Relaxed point defects in CuLi3Si2Sr2O8 (P21212)

Each is one defect in a periodic cell, named by the atoms that it adds and removes. Nearby atoms may have rearranged, and its site needn't be the most stable one. Unless it was free, the lattice is the bulk crystal's, which may come from another functional.

Si in place of one O atom (Cu8Li24O63Si17Sr16, charge -1, atomic moments summing to 0.5 μB), loosely relaxed in r2SCAN:
128
Lattice="-10.4315 0 0 -5.2158 10.3979 0 0 0 -13.4114" pbc="T T T"
Cu -10.473 0.118 -13.378
Cu -2.459 2.525 -13.323
Cu -13.095 7.839 -13.33
Cu -7.775 7.843 -13.109
O -3.522 0.94 -12.586
O -12.106 9.454 -12.567
O -6.844 9.474 -12.56
O -8.86 0.849 -12.503
O -12.161 4.181 -12.534
O -3.507 6.165 -12.546
O -8.647 6.263 -12.428
O -6.652 4.34 -12.345
Sr -10.441 7.822 -11.659
Sr -5.181 7.788 -11.652
Si -2.591 0.014 -11.606
Sr -10.384 2.624 -11.556
Sr -5.127 2.583 -11.639
Si -2.6 5.183 -11.587
Si -13.059 10.373 -11.585
Si -7.731 5.249 -11.508
O -6.87 0.952 -10.691
O -12.043 6.118 -10.67
O -8.77 9.47 -10.672
O -1.652 0.946 -10.642
O -8.72 4.286 -10.624
O -3.562 4.28 -10.612
O -13.945 9.41 -10.596
O -6.827 6.193 -10.516
Li -5.221 0.006 -10.01
Li -7.767 2.609 -10.029
Li -2.584 2.612 -9.996
Li -10.396 5.224 -10.007
Li -5.213 5.187 -9.993
Li -13.016 7.774 -9.999
Li -7.818 7.802 -10.011
Li -15.626 10.384 -10.015
O -9.462 1.647 -9.293
O -4.254 1.648 -9.308
O -11.363 3.548 -9.292
O -6.159 3.534 -9.289
O -9.473 6.854 -9.295
O -4.232 6.852 -9.296
O -11.366 8.75 -9.311
O -6.143 8.756 -9.297
Si -5.208 2.588 -8.352
Si -10.426 7.799 -8.356
Si -5.2 7.791 -8.36
Sr -7.824 10.386 -8.366
Si -10.422 2.588 -8.348
Sr -13.031 5.197 -8.337
Sr -7.811 5.192 -8.338
Sr -13.032 10.383 -8.339
O -6.158 1.63 -7.411
O -0.955 1.632 -7.421
O -9.477 3.533 -7.394
O -4.262 3.536 -7.399
O -6.142 6.834 -7.409
O -11.386 6.855 -7.411
O -14.687 8.734 -7.395
O -9.484 8.745 -7.402
Li -7.835 2.571 -6.723
Li -2.628 2.598 -6.709
Li -10.431 5.181 -6.721
Li -5.199 5.178 -6.712
Li -13.039 7.803 -6.699
Li -7.834 7.779 -6.738
Li -10.433 10.369 -6.715
Li -5.219 10.365 -6.727
O -3.574 0.937 -6.07
O -6.886 4.228 -6.054
O -6.9 9.399 -6.062
O -8.776 0.908 -6.048
O -12.083 4.257 -6.045
O -8.78 6.141 -6.047
O -3.532 6.15 -6.012
O -12.072 9.45 -5.992
Sr -10.448 2.558 -5.131
Sr -5.271 2.569 -5.083
Si -7.833 5.179 -5.109
Si -2.598 5.175 -5.062
Sr -10.481 7.746 -5.066
Sr -5.196 7.765 -5.1
Si -13.065 10.378 -5.053
Si -7.862 10.357 -5.132
O -1.699 0.865 -4.173
O -3.589 4.211 -4.179
O -6.858 6.144 -4.2
O -8.837 9.416 -4.203
O -6.934 0.95 -4.089
O -8.777 4.257 -4.141
O -12.097 6.103 -4.072
O -14.004 9.383 -4.146
Li -7.846 7.816 -3.581
Li -5.308 0.001 -3.456
Li -2.688 2.501 -3.52
Li -5.117 5.158 -3.451
Li -5.289 10.268 -3.471
Li -7.924 2.686 -3.272
Li -10.361 5.078 -3.261
Li -13.056 7.805 -3.337
O -9.633 1.468 -2.979
O -11.54 3.378 -2.968
O -4.286 1.615 -2.79
O -6.104 3.558 -2.768
O -9.469 6.963 -2.756
O -4.262 6.803 -2.723
O -6.218 8.621 -2.741
O -11.399 8.802 -2.712
Si -10.647 2.355 -2.033
Sr -7.586 5.506 -1.878
Sr -7.96 10.236 -1.854
Si -5.152 2.613 -1.827
Si -10.452 7.846 -1.784
Si -5.165 7.797 -1.781
Sr -7.875 0.139 -1.692
Sr -12.948 5.124 -1.737
O -1.187 1.393 -1.118
O -4.196 3.552 -0.882
O -14.648 8.821 -0.934
O -6.028 1.672 -0.78
O -11.428 6.919 -0.833
Si -9.362 3.608 -0.744
O -6.009 6.908 -0.681
O -9.529 8.718 -0.738
Cu -7.492 2.837 -0.175
Cu -10.348 5.408 -0.215
Cu -5.13 5.16 -0.08
Cu -10.434 10.381 -0.052

Si in place of one Cu atom (Cu7Li24O64Si17Sr16, charge +3), loosely relaxed in r2SCAN:
128
Lattice="-10.4315 0 0 -5.2158 10.3979 0 0 0 -13.4114" pbc="T T T"
Si 0.001 0 -13.406
Cu -10.404 5.188 -13.374
Cu -5.222 5.168 -13.254
Cu -2.655 2.662 -13.114
Cu -13.005 7.711 -13.113
O -3.382 0.932 -12.734
O -3.549 6.122 -12.654
O -12.275 9.438 -12.735
O -9.198 0.63 -12.555
O -12.105 4.243 -12.646
O -6.869 4.279 -12.618
O -8.778 6.117 -12.609
O -6.435 9.766 -12.543
Sr -5.269 2.579 -11.678
Sr -10.388 7.787 -11.683
Si -2.489 0.107 -11.633
Si -7.827 5.194 -11.626
Si -2.608 5.185 -11.64
Si -13.163 10.27 -11.635
Sr -10.42 2.718 -11.526
Sr -5.248 7.665 -11.533
O -7.027 0.967 -10.892
O -8.616 9.397 -10.898
O -8.757 4.242 -10.682
O -3.569 4.244 -10.724
O -12.083 6.136 -10.732
O -6.899 6.132 -10.666
O -1.668 1.035 -10.602
O -14.003 9.349 -10.613
Li -7.84 2.599 -9.982
Li -5.229 5.13 -9.953
Li -10.427 5.248 -9.954
Li -13.012 7.752 -9.955
Li -7.822 7.779 -9.981
Li -10.452 10.39 -10.049
Li -2.65 2.627 -9.947
Li -5.223 10.388 -9.926
O -4.324 1.598 -9.378
O -11.34 8.776 -9.376
O -9.486 1.654 -9.307
O -6.19 3.507 -9.346
O -11.371 3.575 -9.296
O -4.286 6.809 -9.299
O -9.47 6.866 -9.344
O -6.173 8.724 -9.305
Si -5.236 2.564 -8.392
Si -10.424 7.811 -8.393
Si -10.432 2.605 -8.344
Sr -7.828 5.188 -8.321
Sr -2.613 5.192 -8.313
Si -5.225 7.775 -8.342
Sr -13.049 10.377 -8.329
Sr -7.829 10.396 -8.328
O -4.266 3.515 -7.463
O -11.391 6.863 -7.458
O -6.179 1.631 -7.427
O -0.959 1.652 -7.41
O -9.485 3.546 -7.387
O -6.17 6.83 -7.389
O -14.698 8.728 -7.409
O -9.481 8.746 -7.428
Li -7.826 2.584 -6.708
Li -2.605 2.594 -6.703
Li -10.433 5.196 -6.699
Li -5.224 5.182 -6.698
Li -13.051 7.786 -6.703
Li -7.831 7.792 -6.708
Li -10.437 10.386 -6.725
Li -5.223 10.389 -6.72
O -8.789 0.928 -6.011
O -3.561 0.949 -6.033
O -12.104 4.239 -5.967
O -6.89 4.226 -5.964
O -3.554 6.141 -5.966
O -8.765 6.151 -5.963
O -12.097 9.43 -6.031
O -6.872 9.45 -6.012
Si -2.616 0.003 -5.081
Sr -10.428 2.598 -5.093
Sr -5.208 2.595 -5.099
Sr -10.449 7.779 -5.096
Sr -5.228 7.786 -5.095
Si -13.043 10.377 -5.08
Si -7.827 5.189 -5.014
Si -2.613 5.189 -5.012
O -6.858 0.924 -4.135
O -1.683 0.954 -4.105
O -6.854 6.116 -4.051
O -13.975 9.427 -4.103
O -8.801 9.457 -4.135
O -8.799 4.263 -4.048
O -3.574 4.261 -4.046
O -12.085 6.116 -4.044
Li -7.798 2.616 -3.481
Li -7.857 7.773 -3.489
Li -10.437 10.387 -3.521
Li -5.22 10.389 -3.5
Li -2.625 2.612 -3.415
Li -10.425 5.207 -3.372
Li -5.228 5.164 -3.387
Li -13.034 7.766 -3.411
O -9.4 1.635 -2.805
O -6.255 8.75 -2.817
O -4.316 1.642 -2.731
O -6.199 3.532 -2.688
O -9.449 6.852 -2.691
O -11.35 8.725 -2.725
O -11.429 3.385 -2.525
O -4.227 7.001 -2.513
Sr -2.73 0.015 -1.896
Sr -12.925 10.369 -1.896
Si -10.325 2.477 -1.786
Si -5.211 2.613 -1.776
Si -10.442 7.76 -1.775
Si -5.335 7.916 -1.786
Sr -7.817 5.201 -1.73
Sr -2.614 5.189 -1.714
O -0.635 1.221 -0.858
O -15.023 9.181 -0.87
O -4.27 3.549 -0.822
O -11.374 6.817 -0.814
O -6.137 1.659 -0.742
O -9.479 3.358 -0.687
O -6.187 7.049 -0.687
O -9.527 8.727 -0.744
Cu -7.752 2.612 -0.298
Cu -7.912 7.78 -0.294
Cu -10.438 10.392 -0.184

Si in place of one Cu atom (Cu7Li24O64Si17Sr16, charge +2, atomic moments summing to 0.5 μB), loosely relaxed in r2SCAN:
128
Lattice="-10.4315 0 0 -5.2158 10.3979 0 0 0 -13.4114" pbc="T T T"
Cu -10.405 5.202 -13.39
Si -5.219 10.394 -13.407
Cu -5.232 5.162 -13.295
Cu -2.649 2.665 -13.141
Cu -13.014 7.713 -13.144
O -3.385 0.929 -12.712
O -12.272 9.446 -12.712
O -12.099 4.254 -12.622
O -6.878 4.269 -12.59
O -8.774 6.122 -12.583
O -3.555 6.115 -12.628
O -9.209 0.625 -12.536
O -6.438 9.761 -12.532
Sr -5.268 2.567 -11.689
Sr -10.388 7.803 -11.695
Si -2.49 0.102 -11.617
Si -7.828 5.193 -11.604
Si -2.61 5.186 -11.619
Si -13.165 10.276 -11.618
Sr -10.418 2.723 -11.538
Sr -5.244 7.659 -11.539
O -8.613 9.402 -10.855
O -7.037 0.967 -10.849
O -3.566 4.241 -10.695
O -8.762 4.251 -10.65
O -12.088 6.139 -10.702
O -1.661 1.03 -10.585
O -6.894 6.126 -10.64
O -14.002 9.351 -10.589
Li -10.446 10.389 -10.057
Li -7.84 2.602 -9.983
Li -2.648 2.622 -9.954
Li -5.228 5.125 -9.956
Li -10.429 5.254 -9.956
Li -13.011 7.756 -9.957
Li -7.82 7.776 -9.982
Li -5.221 10.388 -9.934
O -4.322 1.597 -9.362
O -11.339 8.778 -9.361
O -9.485 1.655 -9.293
O -6.192 3.509 -9.332
O -11.371 3.576 -9.285
O -4.285 6.806 -9.286
O -9.467 6.867 -9.329
O -6.172 8.724 -9.292
Si -5.237 2.565 -8.385
Si -10.422 7.812 -8.384
Si -10.435 2.604 -8.337
Sr -7.828 5.188 -8.318
Sr -2.613 5.19 -8.315
Si -5.222 7.776 -8.336
Sr -13.046 10.38 -8.331
Sr -7.829 10.395 -8.332
O -4.268 3.516 -7.454
O -11.39 6.862 -7.451
O -6.18 1.632 -7.417
O -0.962 1.651 -7.403
O -9.488 3.546 -7.38
O -6.168 6.832 -7.381
O -14.696 8.729 -7.402
O -9.479 8.746 -7.417
Li -7.827 2.586 -6.706
Li -2.608 2.592 -6.703
Li -10.434 5.195 -6.7
Li -5.223 5.184 -6.699
Li -13.048 7.787 -6.703
Li -7.83 7.792 -6.707
Li -10.437 10.387 -6.723
Li -5.222 10.389 -6.72
O -8.788 0.93 -6.019
O -3.561 0.949 -6.037
O -12.104 4.238 -5.977
O -6.89 4.229 -5.976
O -3.553 6.142 -5.976
O -8.766 6.15 -5.976
O -12.096 9.431 -6.035
O -6.871 9.449 -6.02
Si -2.615 0 -5.086
Sr -10.432 2.593 -5.087
Sr -5.212 2.6 -5.098
Sr -10.447 7.777 -5.096
Sr -5.225 7.788 -5.089
Si -13.043 10.379 -5.086
Si -7.828 5.19 -5.024
Si -2.612 5.189 -5.022
O -6.858 0.927 -4.146
O -1.682 0.951 -4.115
O -8.799 4.26 -4.066
O -3.575 4.262 -4.062
O -12.082 6.116 -4.06
O -6.854 6.121 -4.069
O -13.976 9.43 -4.114
O -8.8 9.453 -4.146
Li -7.8 2.614 -3.472
Li -7.856 7.772 -3.478
Li -10.436 10.389 -3.523
Li -5.22 10.388 -3.486
Li -2.63 2.609 -3.417
Li -10.429 5.198 -3.369
Li -5.224 5.178 -3.378
Li -13.029 7.771 -3.413
O -9.405 1.634 -2.82
O -4.315 1.648 -2.765
O -11.346 8.725 -2.761
O -6.25 8.748 -2.828
O -6.193 3.537 -2.721
O -9.458 6.847 -2.723
O -11.429 3.382 -2.565
O -4.23 6.999 -2.558
Sr -2.741 0.012 -1.881
Sr -12.914 10.369 -1.881
Si -10.333 2.479 -1.8
Si -5.211 2.614 -1.8
Si -10.441 7.764 -1.799
Si -5.326 7.908 -1.8
Sr -7.817 5.196 -1.727
Sr -2.615 5.19 -1.709
O -0.637 1.218 -0.87
O -15.022 9.177 -0.88
O -6.133 1.662 -0.772
O -4.265 3.547 -0.845
O -11.381 6.826 -0.839
O -9.524 8.72 -0.772
O -9.498 3.374 -0.707
O -6.164 7.023 -0.705
Cu -7.762 2.611 -0.273
Cu -7.897 7.775 -0.273
Cu -10.437 10.39 -0.136

One Cu vacancy (Cu15Li48O128Si32Sr32, charge -1), relaxed in r2SCAN:
255
Lattice="-10.4315 -10.3979 0 10.4315 -10.3979 0 0 -10.3979 13.4114" pbc="T T T"
Cu -2.613 -18.199 0.225
Cu 2.614 -18.192 0.216
Cu -7.824 -12.995 0.227
Cu 7.813 -13.004 0.236
Cu -2.634 -13.023 0.264
Cu 2.632 -7.772 0.268
O -1.679 -16.558 0.817
O 3.533 -16.541 0.822
O -3.545 -14.664 0.81
O -6.903 -11.35 0.82
O -1.775 -11.371 0.795
O 8.736 -11.357 0.816
O -8.751 -9.439 0.824
O 1.775 -9.426 0.794
O 6.894 -9.444 0.828
O 3.542 -6.13 0.808
O -3.53 -4.256 0.818
O 1.677 -4.236 0.821
O 1.645 -14.658 0.855
O 3.582 -11.373 0.873
O -3.581 -9.424 0.87
O -1.645 -6.14 0.857
Sr 0.029 -12.886 1.605
Sr -0.029 -7.912 1.605
Sr 0.008 -18.189 1.737
Sr -5.215 -12.993 1.735
Sr 5.203 -13.001 1.741
Sr -5.206 -7.799 1.74
Sr 5.211 -7.802 1.736
Sr -0.011 -2.606 1.736
Si -2.599 -15.595 1.79
Si 2.594 -15.595 1.802
Si -7.827 -10.397 1.797
Si -2.643 -10.41 1.794
Si 2.642 -10.387 1.795
Si 7.82 -10.402 1.798
Si -2.594 -5.202 1.802
Si 2.598 -5.2 1.791
O -1.638 -19.87 2.73
O -3.565 -16.521 2.734
O -6.867 -14.671 2.735
O -1.632 -14.652 2.709
O 3.569 -14.659 2.726
O -8.797 -11.325 2.733
O 1.649 -11.311 2.717
O 6.859 -11.329 2.743
O -6.862 -9.471 2.74
O -1.651 -9.487 2.718
O -3.571 -6.138 2.724
O 1.632 -6.144 2.71
O 1.66 -16.543 2.756
O -3.594 -11.325 2.771
O 3.592 -9.472 2.773
O -1.662 -4.255 2.757
Li -0.002 -20.796 3.414
Li -2.603 -18.193 3.388
Li 2.614 -18.199 3.399
Li -5.215 -15.595 3.407
Li 0.013 -15.558 3.371
Li 5.215 -15.599 3.406
Li -7.831 -13 3.387
Li -2.587 -12.99 3.365
Li 2.591 -12.995 3.369
Li 7.815 -12.998 3.401
Li -5.22 -10.395 3.419
Li 0 -10.399 3.402
Li 5.219 -10.402 3.415
Li -2.592 -7.802 3.368
Li 2.585 -7.807 3.366
Li -0.014 -5.238 3.37
O -0.959 -22.453 4.106
O -4.249 -19.135 4.107
O 0.957 -19.141 4.108
O -6.173 -17.256 4.102
O 4.263 -17.251 4.109
O -0.95 -17.247 4.095
O -9.483 -13.948 4.096
O -4.258 -13.939 4.102
O 0.969 -13.934 4.103
O 6.167 -13.946 4.11
O -6.182 -12.059 4.106
O 4.255 -12.063 4.112
O -0.952 -12.045 4.097
O 0.952 -8.753 4.097
O -4.256 -8.736 4.112
O -0.97 -6.864 4.103
Si 0.003 -12.992 5.04
Si -0.004 -7.805 5.04
Si -0.002 -23.402 5.051
Sr -2.608 -20.796 5.08
Sr 2.605 -20.798 5.081
Si -5.214 -18.196 5.053
Si 0 -18.191 5.051
Si 5.218 -18.194 5.061
Sr -7.83 -15.604 5.063
Sr -2.603 -15.591 5.064
Sr 2.606 -15.593 5.071
Sr 7.823 -15.604 5.071
Si -5.218 -12.999 5.052
Si 5.212 -13.003 5.061
Sr -2.607 -10.4 5.067
Sr 2.607 -10.398 5.065
O -0.946 -24.351 6.009
O 0.946 -22.449 6.003
O -6.153 -19.151 6.01
O -0.948 -19.144 6.002
O 4.269 -19.149 6.01
O -4.271 -17.24 6.007
O 0.943 -17.242 6.01
O 6.159 -17.244 6.02
O -6.163 -13.954 6.006
O 4.271 -13.953 6.02
O -0.944 -13.945 5.997
O -4.28 -12.043 6.01
O 0.942 -12.042 6.008
O 6.161 -12.048 6.01
O -0.942 -8.755 6.008
O 0.943 -6.853 5.997
Li -2.606 -23.397 6.721
Li 2.608 -23.398 6.718
Li -5.215 -20.799 6.722
Li -0.002 -20.797 6.721
Li 5.214 -20.794 6.723
Li -7.821 -18.198 6.708
Li -2.609 -18.195 6.717
Li 2.604 -18.198 6.721
Li -5.217 -15.597 6.715
Li -0.002 -15.592 6.71
Li 5.215 -15.599 6.72
Li -2.611 -12.997 6.709
Li 2.607 -12.997 6.713
Li -0.001 -10.399 6.712
Li -2.608 -7.803 6.713
Li -0.001 -5.206 6.71
O -1.661 -21.749 7.426
O 3.548 -21.746 7.432
O -3.55 -19.848 7.432
O 1.658 -19.846 7.426
O -6.875 -16.554 7.422
O 3.552 -16.55 7.417
O 8.769 -16.552 7.428
O -1.666 -16.543 7.416
O -8.768 -14.653 7.417
O -3.559 -14.642 7.422
O 1.661 -14.646 7.429
O 6.877 -14.648 7.417
O -1.672 -11.353 7.43
O 3.554 -11.355 7.426
O -3.554 -9.444 7.428
O 1.671 -9.445 7.429
Sr 0.002 -23.4 8.363
Si -2.603 -20.8 8.391
Si 2.602 -20.794 8.391
Sr -5.208 -18.203 8.363
Sr -0.003 -18.193 8.363
Sr 5.208 -18.199 8.365
Si -7.823 -15.602 8.375
Si -2.61 -15.594 8.375
Si 2.611 -15.601 8.377
Si 7.819 -15.597 8.377
Sr -5.225 -12.992 8.363
Sr -0.002 -12.991 8.352
Sr 5.224 -12.999 8.365
Si -2.615 -10.399 8.385
Si 2.614 -10.401 8.382
Sr 0.001 -7.808 8.352
O -1.661 -25.05 9.326
O -3.552 -21.75 9.335
O 1.64 -21.74 9.329
O -6.856 -19.862 9.335
O -1.643 -19.853 9.329
O 3.551 -19.843 9.334
O -8.775 -16.556 9.319
O -3.564 -16.538 9.327
O 1.66 -16.545 9.328
O 6.863 -16.54 9.326
O -6.869 -14.658 9.328
O 3.568 -14.657 9.325
O -1.657 -14.641 9.319
O -3.576 -11.337 9.337
O 1.652 -11.34 9.33
O -1.65 -9.459 9.332
Li -0.011 -26.007 10.026
Li 2.593 -23.375 10.048
Li -0.002 -20.797 10.028
Li -7.817 -18.207 10.024
Li 7.823 -18.198 10.015
Li -5.216 -15.598 10.038
Li 0.008 -15.587 10.026
Li -2.616 -12.991 10.023
Li 2.608 -13.002 10.014
Li -0.001 -10.401 10.044
Li -2.595 -23.383 10.054
Li -5.176 -20.806 10.078
Li 5.176 -20.788 10.084
Li -2.597 -18.217 10.05
Li 2.595 -18.212 10.054
Li 5.215 -15.599 10.05
O 0.939 -24.371 10.642
O -0.943 -17.222 10.643
O -0.964 -27.674 10.697
O -4.25 -24.329 10.702
O -6.187 -22.476 10.689
O -0.922 -22.454 10.719
O 4.236 -22.459 10.708
O -9.465 -19.134 10.7
O -4.24 -19.135 10.708
O 0.921 -19.139 10.718
O 6.189 -19.122 10.69
O -6.17 -17.266 10.705
O 4.253 -17.267 10.7
O -4.265 -13.931 10.704
O 0.964 -13.921 10.694
O -0.969 -12.066 10.699
Si 0.004 -28.597 11.638
Si -5.216 -23.393 11.634
Si 0.028 -23.43 11.632
Si 5.213 -23.379 11.637
Si -5.212 -18.211 11.638
Si -0.03 -18.162 11.631
Si 5.216 -18.205 11.634
Si -0.004 -12.997 11.637
Sr -2.604 -26.001 11.699
Sr 2.599 -26.001 11.687
Sr -7.81 -20.808 11.702
Sr 7.816 -20.79 11.711
Sr -2.601 -15.587 11.689
Sr 2.605 -15.594 11.699
Sr -2.479 -20.821 11.819
Sr 2.479 -20.772 11.819
O -0.924 -29.548 12.616
O 0.933 -27.644 12.607
O -0.943 -24.376 12.576
O -6.142 -24.345 12.613
O 4.301 -24.341 12.63
O 0.987 -22.559 12.621
O -4.299 -22.43 12.599
O 6.152 -22.437 12.604
O -6.152 -19.152 12.608
O 4.293 -19.165 12.594
O -0.987 -19.035 12.62
O 6.141 -17.251 12.614
O -4.299 -17.249 12.629
O 0.941 -17.217 12.575
O -0.931 -13.949 12.608
O 0.921 -12.041 12.612
Cu -5.183 -20.779 13.225
Cu 5.183 -20.812 13.244
Cu 5.217 -15.598 13.199
Cu 0.003 -10.396 13.206
Cu 0.016 -25.984 13.267
Cu 2.635 -23.421 13.281
Cu -2.634 -18.171 13.285
Cu -5.221 -15.6 13.29
Cu -0.016 -15.609 13.266
